Relaxed structures from a DFT study of atomic Pt adsorbed on Si-terminated PtSi(011) (axes b < a < c)

They can include metastable forms and reference structures, such as a clean host or a free molecule. Learned potentials proposed many of the starting structures, and made any amorphous part.

A slab (Pt49Si48), relaxed in rev-vdW-DF2 with the first 48 atoms held:
97
Lattice="13.2958 0 0 -5.9615 11.8844 0 0 0 22.5" pbc="T T F"
Si 6.135 1.099 6
Si 12.101 1.52 6
Si 1.321 4.07 6
Si 7.286 4.491 6
Si -3.494 7.041 6
Si 2.472 7.462 6
Si 4.988 10.012 6
Si -2.342 10.433 6
Pt 3.877 0.831 6.859
Pt 8.06 2.352 6.859
Pt -0.938 3.802 6.859
Pt 3.245 5.323 6.859
Pt 7.544 6.773 6.859
Pt -1.569 8.294 6.859
Pt 2.729 9.744 6.859
Pt 6.912 11.265 6.859
Pt 10.164 0.376 7.21
Pt 1.167 1.826 7.21
Pt 5.35 3.347 7.21
Pt 9.648 4.797 7.21
Pt 0.535 6.318 7.21
Pt 4.834 7.768 7.21
Pt -4.279 9.289 7.21
Pt 0.019 10.739 7.21
Si 7.906 0.108 8.069
Si 10.422 2.658 8.069
Si 3.091 3.079 8.069
Si 5.607 5.629 8.069
Si -1.723 6.051 8.069
Si 0.793 8.601 8.069
Si 6.758 9.022 8.069
Si -4.021 11.572 8.069
Si 4.608 0.151 9.099
Si 7.124 2.701 9.099
Si -0.206 3.122 9.099
Si 2.31 5.672 9.099
Si 8.275 6.093 9.099
Si -2.505 8.643 9.099
Si 3.461 9.065 9.099
Si 5.977 11.615 9.099
Pt 0.567 0.984 9.958
Pt 4.866 2.433 9.958
Pt 9.049 3.955 9.958
Pt 0.051 5.405 9.958
Pt 4.234 6.926 9.958
Pt 8.533 8.376 9.958
Pt -0.58 9.897 9.958
Pt 3.719 11.347 9.958
Pt 6.949 0.454 10.245
Pt 11.172 1.967 10.257
Pt 2.139 3.446 10.265
Pt 6.361 4.945 10.264
Pt -2.68 6.411 10.277
Pt 1.545 7.906 10.261
Pt 5.803 9.387 10.264
Pt -3.268 10.883 10.266
Si 2.844 1.302 11.12
Si 8.932 1.643 11.091
Si -1.964 4.272 11.117
Si 4.128 4.614 11.12
Si 6.51 7.247 11.124
Si -0.685 7.582 11.123
Si 1.708 10.2 11.125
Si 7.797 10.55 11.118
Si -0.412 1.233 12.283
Si 5.516 1.65 12.275
Si 8.041 4.2 12.294
Si 0.731 4.643 12.285
Si 3.236 7.19 12.292
Si 9.202 7.579 12.294
Si -1.592 10.128 12.285
Si 4.39 10.58 12.309
Pt 10.574 1.016 12.982
Pt 1.551 2.445 13.047
Pt 5.7 3.967 13.041
Pt -3.908 9.894 13.044
Pt 0.393 11.327 13.034
Pt 7.791 1.917 13.122
Pt 10.011 5.383 13.093
Pt 0.922 6.953 13.051
Pt 5.214 8.386 13.054
Pt 3.576 0.426 13.199
Pt -1.212 3.431 13.197
Pt 3.021 4.892 13.2
Pt 7.241 6.375 13.204
Pt -1.8 7.828 13.204
Pt 2.443 9.369 13.24
Pt 6.702 10.821 13.197
Si 1.301 0.18 14.164
Si 3.813 2.725 14.157
Si 9.83 3.139 14.175
Si -0.971 5.703 14.17
Si 4.962 6.125 14.171
Si 7.487 8.666 14.168
Si 0.135 9.09 14.153
Si 2.628 11.66 14.182
Pt 9.183 1.472 15.594

A slab (Pt49Si48), relaxed in rev-vdW-DF2 with the first 48 atoms held:
97
Lattice="13.2958 0 0 -5.9615 11.8844 0 0 0 22.5" pbc="T T F"
Si 6.135 1.099 6
Si 12.101 1.52 6
Si 1.321 4.07 6
Si 7.286 4.491 6
Si -3.494 7.041 6
Si 2.472 7.462 6
Si 4.988 10.012 6
Si -2.342 10.433 6
Pt 3.877 0.831 6.859
Pt 8.06 2.352 6.859
Pt -0.938 3.802 6.859
Pt 3.245 5.323 6.859
Pt 7.544 6.773 6.859
Pt -1.569 8.294 6.859
Pt 2.729 9.744 6.859
Pt 6.912 11.265 6.859
Pt 10.164 0.376 7.21
Pt 1.167 1.826 7.21
Pt 5.35 3.347 7.21
Pt 9.648 4.797 7.21
Pt 0.535 6.318 7.21
Pt 4.834 7.768 7.21
Pt -4.279 9.289 7.21
Pt 0.019 10.739 7.21
Si 7.906 0.108 8.069
Si 10.422 2.658 8.069
Si 3.091 3.079 8.069
Si 5.607 5.629 8.069
Si -1.723 6.051 8.069
Si 0.793 8.601 8.069
Si 6.758 9.022 8.069
Si -4.021 11.572 8.069
Si 4.608 0.151 9.099
Si 7.124 2.701 9.099
Si -0.206 3.122 9.099
Si 2.31 5.672 9.099
Si 8.275 6.093 9.099
Si -2.505 8.643 9.099
Si 3.461 9.065 9.099
Si 5.977 11.615 9.099
Pt 0.567 0.984 9.958
Pt 4.866 2.433 9.958
Pt 9.049 3.955 9.958
Pt 0.051 5.405 9.958
Pt 4.234 6.926 9.958
Pt 8.533 8.376 9.958
Pt -0.58 9.897 9.958
Pt 3.719 11.347 9.958
Pt 6.953 0.472 10.251
Pt 11.176 1.972 10.286
Pt 2.141 3.447 10.262
Pt 6.354 4.943 10.273
Pt -2.664 6.414 10.254
Pt 1.544 7.912 10.266
Pt 5.805 9.382 10.261
Pt -3.271 10.884 10.27
Si 2.84 1.306 11.12
Si 8.945 1.647 11.134
Si 4.12 4.616 11.142
Si 6.504 7.243 11.139
Si -0.694 7.595 11.121
Si 1.692 10.214 11.115
Si 7.79 10.554 11.115
Si -1.955 4.268 11.152
Si -0.43 1.234 12.268
Si 5.512 1.661 12.295
Si 8.014 4.193 12.263
Si 0.707 4.624 12.291
Si 3.2 7.182 12.282
Si 9.155 7.614 12.285
Si -1.618 10.161 12.275
Si 4.366 10.571 12.278
Pt 10.057 5.491 12.922
Pt 1.532 2.442 13.044
Pt 0.869 6.94 13.049
Pt 5.163 8.4 13.041
Pt 0.353 11.32 13.022
Pt 10.558 0.974 13.1
Pt 5.678 3.983 13.055
Pt -3.939 9.911 13.057
Pt 3.553 0.448 13.207
Pt 7.792 1.815 13.166
Pt 2.985 4.906 13.217
Pt -1.8 7.913 13.201
Pt 2.406 9.358 13.206
Pt 6.677 10.838 13.188
Pt -1.228 3.395 13.266
Pt 7.17 6.427 13.284
Si -1.059 5.708 14.099
Si 1.275 0.198 14.193
Si 3.794 2.748 14.159
Si 4.883 6.174 14.212
Si 7.442 8.694 14.161
Si 0.131 9.114 14.175
Si 2.649 11.634 14.155
Si 10.011 2.915 14.432
Pt 8.207 4.243 14.642
